Relaxed structures: I4/mmm Hf3Te2(001) on P4/nmm LaOCl(001)

5 cells of Hf3Te2(001) on 4 of LaOCl(001), with [120] along [100]; the film is strained by −0.4% and −0.4% in the plane and +0.4% along its normal. The learned potential PET-MAD placed the film on the substrate, for up to three pairs of terminations. DFT then relaxed up to 6 Å on each side of the interface, with the rest of the substrate held and the rest of the film rigid, and the same atoms of each slab alone.

The interface (24 Cl, 30 Hf, 24 La, 24 O and 20 Te atoms), relaxed in r2SCAN+rVV10:
122
Lattice="8.1982 0 0 0 8.1982 0 0 0 51.2" pbc="T T F"
Cl 2.048 0.003 6.867
Cl 6.147 0.003 6.867
Cl 2.048 4.102 6.867
Cl 6.147 4.102 6.867
La 0.003 2.049 8.28
La 4.102 2.049 8.28
La 0.003 6.148 8.28
La 4.102 6.148 8.28
O 0.005 0.001 9.495
O 4.105 0.001 9.495
O 2.054 2.05 9.492
O 6.153 2.05 9.492
O 0.005 4.1 9.495
O 4.105 4.1 9.495
O 2.054 6.149 9.492
O 6.153 6.149 9.492
La 2.052 0.002 10.702
La 6.151 0.002 10.702
La 2.052 4.101 10.702
La 6.151 4.101 10.702
Cl 0 2.05 12.055
Cl 4.099 2.05 12.055
Cl 0 6.149 12.055
Cl 4.099 6.149 12.055
Cl 2.05 0 13.858
Cl 6.149 0 13.858
Cl 2.05 4.099 13.858
Cl 6.149 4.099 13.858
La 0 2.05 15.189
La 4.099 2.05 15.189
La 0 6.149 15.189
La 4.099 6.149 15.189
O 0 0 16.401
O 4.099 0 16.401
O 2.05 2.05 16.401
O 6.149 2.05 16.401
O 0 4.099 16.401
O 4.099 4.099 16.401
O 2.05 6.149 16.401
O 6.149 6.149 16.401
La 2.05 0 17.613
La 6.149 0 17.613
La 2.05 4.099 17.613
La 6.149 4.099 17.613
Cl 0 2.05 18.944
Cl 4.099 2.05 18.944
Cl 0 6.149 18.944
Cl 4.099 6.149 18.944
Cl 2.05 0 20.747
Cl 6.149 0 20.747
Cl 2.05 4.099 20.747
Cl 6.149 4.099 20.747
La 0.002 2.049 22.069
La 4.101 2.05 22.075
La 0 6.148 22.075
La 4.099 6.148 22.08
O 0.001 0.004 23.289
O 4.1 0.004 23.286
O 2.048 2.049 23.289
O 6.156 2.049 23.289
O 0.001 4.094 23.289
O 4.1 4.095 23.284
O 2.044 6.149 23.285
O 6.153 6.148 23.285
La 2.048 0.004 24.496
La 6.154 0.002 24.495
La 2.047 4.097 24.497
La 6.152 4.095 24.496
Cl 4.086 6.147 25.816
Cl 0.016 2.048 25.918
Cl 4.116 2.055 25.867
Cl 8.187 6.144 25.869
Te 2.629 1.272 29.184
Te 5.911 2.929 29.174
Te 1.003 4.56 29.174
Te 4.276 6.202 29.241
Te 7.544 7.842 29.182
Hf 5.091 0.471 30.53
Hf 0.171 2.103 30.519
Hf 3.454 3.733 30.529
Hf 6.742 5.381 30.529
Hf 1.806 7.017 30.531
Hf 2.627 1.278 32.218
Hf 5.916 2.926 32.216
Hf 0.998 4.556 32.216
Hf 4.274 6.201 32.231
Hf 7.548 7.844 32.217
Hf 5.093 0.462 33.931
Hf 0.174 2.102 33.931
Hf 3.453 3.741 33.931
Hf 6.732 5.381 33.931
Hf 1.813 7.02 33.931
Te 2.631 1.28 35.249
Te 5.91 2.92 35.249
Te 0.991 4.56 35.249
Te 4.27 6.199 35.249
Te 7.55 7.839 35.249
Te 5.09 0.461 38.351
Te 0.171 2.1 38.351
Te 3.45 3.74 38.351
Te 6.73 5.38 38.351
Te 1.811 7.019 38.351
Hf 2.634 1.281 39.67
Hf 5.913 2.92 39.67
Hf 0.994 4.56 39.67
Hf 4.273 6.2 39.67
Hf 7.552 7.839 39.67
Hf 5.093 0.46 41.376
Hf 0.174 2.099 41.376
Hf 3.454 3.739 41.376
Hf 6.733 5.379 41.376
Hf 1.814 7.018 41.376
Hf 2.635 1.281 43.064
Hf 5.914 2.92 43.064
Hf 0.995 4.56 43.064
Hf 4.274 6.199 43.064
Hf 7.554 7.839 43.064
Te 5.095 0.46 44.39
Te 0.175 2.099 44.39
Te 3.455 3.739 44.39
Te 6.734 5.379 44.39
Te 1.815 7.018 44.39

The strained slab of I4/mmm Hf3Te2(001) alone (30 Hf and 20 Te atoms), relaxed in r2SCAN+rVV10:
50
Lattice="8.1982 0 0 0 8.1982 0 0 0 28.8" pbc="T T F"
Te 2.633 1.282 6.79
Te 5.913 2.921 6.79
Te 0.994 4.561 6.79
Te 4.273 6.2 6.79
Te 7.552 7.84 6.79
Hf 5.093 0.462 8.133
Hf 0.174 2.101 8.133
Hf 3.453 3.741 8.133
Hf 6.732 5.381 8.133
Hf 1.813 7.02 8.133
Hf 2.633 1.281 9.821
Hf 5.912 2.921 9.821
Hf 0.993 4.561 9.821
Hf 4.273 6.2 9.821
Hf 7.552 7.84 9.821
Hf 5.092 0.462 11.531
Hf 0.173 2.101 11.531
Hf 3.453 3.741 11.531
Hf 6.732 5.381 11.531
Hf 1.813 7.02 11.531
Te 2.631 1.28 12.849
Te 5.91 2.92 12.849
Te 0.991 4.56 12.849
Te 4.27 6.199 12.849
Te 7.55 7.839 12.849
Te 5.09 0.461 15.951
Te 0.171 2.1 15.951
Te 3.45 3.74 15.951
Te 6.73 5.38 15.951
Te 1.811 7.019 15.951
Hf 2.633 1.281 17.27
Hf 5.913 2.92 17.27
Hf 0.994 4.56 17.27
Hf 4.273 6.199 17.27
Hf 7.552 7.839 17.27
Hf 5.093 0.46 18.976
Hf 0.174 2.099 18.976
Hf 3.454 3.739 18.976
Hf 6.733 5.379 18.976
Hf 1.814 7.018 18.976
Hf 2.635 1.28 20.665
Hf 5.914 2.92 20.665
Hf 0.995 4.56 20.665
Hf 4.274 6.199 20.665
Hf 7.554 7.839 20.665
Te 5.094 0.46 21.99
Te 0.175 2.099 21.99
Te 3.455 3.739 21.99
Te 6.734 5.378 21.99
Te 1.815 7.018 21.99
